Relaxed structures from a DFT study of these cases:
- the sublimation Zr2(acac)2(OiPr)6(s) → Zr2(acac)2(OiPr)6(g); molecular crystal, 1 formula unit per primitive cell
- the sublimation 1/2 Zr2(acac)2(OiPr)6(s) → ZrC14H28O5(g); molecular crystal, 1 formula unit per primitive cell
- gaseous Zr2(acac)2(OiPr)6 in the saturated vapor over solid Zr2(acac)2(OiPr)6; molecular crystal, 1 formula unit per primitive cell
- gaseous ZrC14H28O5 in the saturated vapor over solid Zr2(acac)2(OiPr)6; molecular crystal, 1 formula unit per primitive cell
- gaseous ZrC14H28O5, the monomer of Zr2(acac)2(OiPr)6; 1 formula unit per primitive cell

They can include metastable forms, forms that only their symmetry keeps from distorting, and reference structures, such as a clean host or a free molecule. Many lattices were held, and may come from another functional.

The crystal (ZrC14H28O5), relaxed in rev-vdW-DF2 with the lattice free:
{"group": "P-1", "cell": {"a": 9.355, "b": 9.634, "c": 11.671, "alpha": 93.68, "beta": 110.99, "gamma": 111.22}, "sites": [["C", "2i", 0.0133, 0.6645, 0.3109], ["C", "2i", 0.1152, 0.7115, 0.2318], ["C", "2i", 0.1405, 0.2092, 0.4293], ["C", "2i", 0.2006, 0.797, 0.9108], ["C", "2i", 0.2292, 0.149, 0.5384], ["C", "2i", 0.2489, 0.3741, 0.4348], ["C", "2i", 0.2581, 0.9674, 0.9588], ["C", "2i", 0.3032, 0.7599, 0.3083], ["C", "2i", 0.3172, 0.7457, 0.6517], ["C", "2i", 0.3173, 0.0659, 0.8738], ["C", "2i", 0.3378, 0.5042, 0.0784], ["C", "2i", 0.3429, 0.3745, 0.1426], ["C", "2i", 0.4868, 0.7545, 0.7352], ["C", "2i", 0.4983, 0.3666, 0.2086], ["H", "2i", 0.0217, 0.2038, 0.4333], ["H", "2i", 0.0271, 0.5671, 0.3508], ["H", "2i", 0.0555, 0.7615, 0.3884], ["H", "2i", 0.0684, 0.6125, 0.1533], ["H", "2i", 0.101, 0.7574, 0.8146], ["H", "2i", 0.1209, 0.3679, 0.7477], ["H", "2i", 0.1485, 0.0302, 0.5326], ["H", "2i", 0.1498, 0.7324, 0.9722], ["H", "2i", 0.1831, 0.4134, 0.3539], ["H", "2i", 0.2132, 0.6465, 0.6538], ["H", "2i", 0.2151, 0.0331, 0.7792], ["H", "2i", 0.2438, 0.5407, 0.089], ["H", "2i", 0.2607, 0.219, 0.6297], ["H", "2i", 0.2791, 0.4503, 0.5226], ["H", "2i", 0.296, 0.4619, 0.9766], ["H", "2i", 0.3057, 0.8515, 0.6788], ["H", "2i", 0.307, 0.7728, 0.9103], ["H", "2i", 0.3079, 0.7382, 0.5545], ["H", "2i", 0.3289, 0.6652, 0.3459], ["H", "2i", 0.3462, 0.1518, 0.5344], ["H", "2i", 0.3515, 0.8573, 0.3872], ["H", "2i", 0.3555, 0.1869, 0.9139], ["H", "2i", 0.3624, 0.0036, 0.0532], ["H", "2i", 0.3677, 0.3821, 0.431], ["H", "2i", 0.3729, 0.7973, 0.2493], ["H", "2i", 0.3867, 0.5376, 0.78], ["H", "2i", 0.426, 0.0537, 0.8652], ["H", "2i", 0.4608, 0.602, 0.1134], ["O", "2i", 0.0887, 0.8324, 0.1797], ["O", "2i", 0.0986, 0.1149, 0.3141], ["O", "2i", 0.1246, 0.9967, 0.975], ["O", "2i", 0.2018, 0.2754, 0.1325], ["O", "2i", 0.3867, 0.1216, 0.2512], ["Zr", "2i", 0.1154, 0.0396, 0.162]]}

A free molecule (28 C, 56 H, 10 O and 2 Zr atoms), relaxed in rev-vdW-DF2:
96
pbc="F F F"
H 3.962 3.666 0.231
H -3.962 -3.666 -0.231
H 1.46 4.999 2.193
H 3.225 5.151 1.905
H 2.596 4.329 3.372
H 4.858 0.531 -1.083
H 3.699 1.264 -2.201
H 4.943 2.294 -1.42
H -1.46 -4.999 -2.193
H -3.225 -5.151 -1.905
H -2.596 -4.329 -3.372
H -4.858 -0.531 1.083
H -3.699 -1.264 2.201
H -4.943 -2.294 1.42
H 5.246 -0.723 3.621
H 4.284 0.731 3.211
H 4.567 -0.527 1.977
H 1.851 -1.353 5.237
H 2.669 0.232 5.167
H 3.599 -1.236 5.598
H -2.536 0.033 5.436
H -0.773 -0.194 5.218
H -1.921 -1.171 4.264
H -1.428 3.023 3.338
H -0.459 2.3 4.648
H -2.214 2.579 4.882
H -5.246 0.723 -3.621
H -4.284 -0.731 -3.211
H -4.567 0.527 -1.977
H -1.851 1.353 -5.237
H -2.669 -0.232 -5.167
H -3.599 1.236 -5.598
H 2.536 -0.033 -5.436
H 0.773 0.194 -5.218
H 1.921 1.171 -4.264
H 1.428 -3.023 -3.338
H 0.459 -2.3 -4.648
H 2.214 -2.579 -4.882
H 0.75 3.332 -1.534
H -0.786 2.883 -2.335
H -0.671 4.408 -1.405
H -2.567 2.042 0.911
H -2.649 3.666 0.16
H -2.814 2.195 -0.848
H -0.75 -3.332 1.534
H 0.786 -2.883 2.335
H 0.671 -4.408 1.405
H 2.567 -2.042 -0.911
H 2.649 -3.666 -0.16
H 2.814 -2.195 0.848
H 3.21 -2.151 3.301
H -2.715 0.899 3.097
H -3.21 2.151 -3.301
H 2.715 -0.899 -3.097
H -0.319 3.102 0.695
H 0.319 -3.102 -0.695
O 1.491 2.346 2.027
O 2.542 0.665 0.141
O -1.491 -2.346 -2.027
O -2.542 -0.665 -0.141
O 2.014 -0.6 2.708
O -0.753 0.548 2.64
O -2.014 0.6 -2.708
O 0.753 -0.548 -2.64
C 3.258 2.891 0.533
C -3.258 -2.891 -0.533
C 2.384 3.168 1.59
C 3.296 1.652 -0.144
C -2.384 -3.168 -1.59
C -3.296 -1.652 0.144
O -0.282 1.261 -0.223
O 0.282 -1.261 0.223
C 2.436 4.497 2.295
C 4.269 1.441 -1.274
C -2.436 -4.497 -2.295
C -4.269 -1.441 1.274
C 4.38 -0.356 3.048
C 2.788 -0.845 4.963
C -1.745 -0.175 4.698
C -1.444 2.283 4.153
C -4.38 0.356 -3.048
C -2.788 0.845 -4.963
C 1.745 0.175 -4.698
C 1.444 -2.283 -4.153
C -0.347 3.356 -1.442
C -2.298 2.63 0.022
C 0.347 -3.356 1.442
C 2.298 -2.63 -0.022
C 3.096 -1.061 3.484
C -1.723 0.887 3.6
C -3.096 1.061 -3.484
C 1.723 -0.887 -3.6
C -0.787 2.618 -0.182
C 0.787 -2.618 0.182
Zr 0.815 0.352 1.5
Zr -0.815 -0.352 -1.5

A free molecule (28 C, 56 H, 10 O and 2 Zr atoms), relaxed in rev-vdW-DF2:
96
pbc="F F F"
H -2.798 -3.794 -2.565
H 2.798 3.794 2.565
H -3.136 -1.013 -4.577
H -3.312 -2.798 -4.639
H -1.913 -1.98 -5.412
H -2.342 -5.034 -0.604
H -0.65 -4.924 -0.007
H -1.907 -3.922 0.734
H 3.136 1.013 4.577
H 3.312 2.798 4.639
H 1.913 1.98 5.412
H 0.65 4.924 0.007
H 1.907 3.922 -0.734
H 2.342 5.034 0.604
H 2.823 -4.517 -3.569
H 1.305 -3.602 -3.818
H 1.762 -4.138 -2.179
H 4.169 -2.556 -4.68
H 3.961 -0.906 -4.023
H 2.629 -1.678 -4.926
H 2.366 3.338 -4.444
H 2.573 1.562 -4.351
H 2.939 2.575 -2.93
H -1.18 1.975 -4.101
H 0.115 1.18 -5.032
H -0.123 2.952 -5.163
H -2.823 4.517 3.569
H -1.305 3.602 3.818
H -1.762 4.138 2.179
H -4.169 2.556 4.68
H -3.961 0.906 4.023
H -2.629 1.678 4.926
H -2.366 -3.338 4.444
H -2.573 -1.562 4.351
H -2.939 -2.575 2.93
H 1.18 -1.975 4.101
H -0.115 -1.18 5.032
H 0.123 -2.952 5.163
H -3.596 -0.981 -0.469
H -3.716 0.39 0.676
H -4.57 0.455 -0.896
H -1.52 2.69 -1.397
H -3.304 2.659 -1.557
H -2.542 2.635 0.062
H 3.596 0.981 0.469
H 3.716 -0.39 -0.676
H 4.57 -0.455 0.896
H 1.52 -2.69 1.397
H 3.304 -2.659 1.557
H 2.542 -2.635 -0.062
H 3.739 -2.614 -2.216
H 0.522 3.213 -2.76
H -3.739 2.614 2.216
H -0.522 -3.213 2.76
H -2.375 0.451 -2.088
H 2.375 -0.451 2.088
O -0.911 -1.111 -3.129
O -0.289 -2.468 -0.84
O 0.911 1.111 3.129
O 0.289 2.468 0.84
O 2.026 -1.5 -2.323
O 0.74 1.207 -2.424
O -2.026 1.5 2.323
O -0.74 -1.207 2.424
C -2.013 -3.069 -2.352
C 2.013 3.069 2.352
C -1.787 -2.046 -3.279
C -1.254 -3.232 -1.172
C 1.787 2.046 3.279
C 1.254 3.232 1.172
O -1.23 0.235 -0.392
O 1.23 -0.235 0.392
C -2.595 -1.973 -4.547
C -1.569 -4.357 -0.221
C 2.595 1.973 4.547
C 1.569 4.357 0.221
C 2.155 -3.757 -3.133
C 3.451 -1.862 -4.216
C 2.262 2.458 -3.79
C -0.151 2.093 -4.475
C -2.155 3.757 3.133
C -3.451 1.862 4.216
C -2.262 -2.458 3.79
C 0.151 -2.093 4.475
C -3.652 0.116 -0.389
C -2.448 2.279 -0.975
C 3.652 -0.116 0.389
C 2.448 -2.279 0.975
C 2.894 -2.438 -2.917
C 0.82 2.295 -3.313
C -2.894 2.438 2.917
C -0.82 -2.295 3.313
C -2.424 0.756 -1.027
C 2.424 -0.756 1.027
Zr 0.501 -0.535 -1.582
Zr -0.501 0.535 1.582

A free molecule (14 C, 28 H, 5 O and 1 Zr atoms), relaxed in rev-vdW-DF2:
48
pbc="F F F"
H 3.352 1.621 -2.434
H 4.705 -0.654 -0.185
H 4.854 -0.121 -1.893
H 4.017 -1.652 -1.472
H 0.283 3.03 -3.104
H 0.887 4.037 -1.78
H 2.019 3.474 -3.057
H -2.961 0.096 -3.526
H -1.213 -0.224 -3.323
H -1.966 1.165 -2.492
H -2.796 -2.837 -1.094
H -1.711 -2.609 -2.493
H -3.47 -2.337 -2.673
H -0.349 -4.852 2.365
H -0.447 -4.014 0.786
H -1.527 -3.529 2.122
H 2.672 -2.528 2.324
H 2.055 -3.421 0.91
H 2.196 -4.243 2.494
H 0.03 2.991 3.746
H -1.665 2.46 3.905
H -1.297 4.139 3.407
H -2.33 2.419 0.174
H -2.75 3.768 1.268
H -3.07 2.08 1.766
H -3.33 -0.397 -1.1
H 0.443 -2.737 3.439
H -0.286 3.288 1.281
O 2.065 -0.44 -0.157
O 0.441 1.617 -0.833
O -1.346 -0.668 -0.678
O 0.248 -1.605 1.751
O -0.506 1.306 1.782
C 2.598 1.25 -1.741
C 2.881 0.096 -1.006
C 1.387 1.963 -1.621
C 4.199 -0.611 -1.163
C 1.15 3.2 -2.446
C -2.124 0.124 -2.811
C -2.613 -2.226 -1.99
C -0.513 -3.878 1.878
C 1.949 -3.291 2
C -0.978 3.088 3.317
C -2.367 2.736 1.227
C -2.412 -0.764 -1.603
C 0.525 -2.856 2.339
C -0.98 2.642 1.859
Zr 0.054 -0.095 0.532

A free molecule (14 C, 28 H, 5 O and 1 Zr atoms), relaxed in rev-vdW-DF2:
48
pbc="F F F"
H 3.045 3.947 1.214
H 3.516 2.492 -1.894
H 3.547 4.094 -1.088
H 2.174 3.617 -2.14
H 0.996 3.448 3.988
H 2.34 2.319 4.206
H 2.661 3.96 3.552
H -4.605 1.268 -0.712
H -3.031 0.682 -1.329
H -3.172 2.334 -0.664
H -3.129 -1.329 0.262
H -4.695 -0.775 0.928
H -3.306 -1.05 2.019
H 0.901 -0.833 -4.321
H 1.576 -1.474 -2.794
H 1.439 0.29 -3.033
H -1.268 -2.247 -3.905
H -2.142 -2.033 -2.361
H -0.558 -2.856 -2.381
H 2.81 -2.655 0.573
H 1.441 -2.98 -0.528
H 2.026 -4.261 0.576
H -1.18 -2.997 2.197
H -0.39 -4.469 1.564
H -0.931 -3.188 0.438
H -3.645 1.392 1.6
H -1.052 0.099 -3.075
H 1.292 -2.894 2.542
O 1.384 1.661 -0.549
O 0.89 1.583 2.106
O -1.753 0.866 1.036
O -0.356 -0.439 -1.226
O 0.705 -1.285 1.43
C 2.361 3.114 1.061
C 2.171 2.638 -0.241
C 1.709 2.563 2.181
C 2.904 3.261 -1.397
C 1.955 3.121 3.557
C -3.516 1.295 -0.552
C -3.601 -0.686 1.023
C 0.954 -0.676 -3.232
C -1.146 -2.04 -2.83
C 1.847 -3.179 0.477
C -0.491 -3.38 1.43
C -3.153 0.761 0.831
C -0.441 -0.704 -2.609
C 0.866 -2.689 1.539
Zr 0.05 0.315 0.527
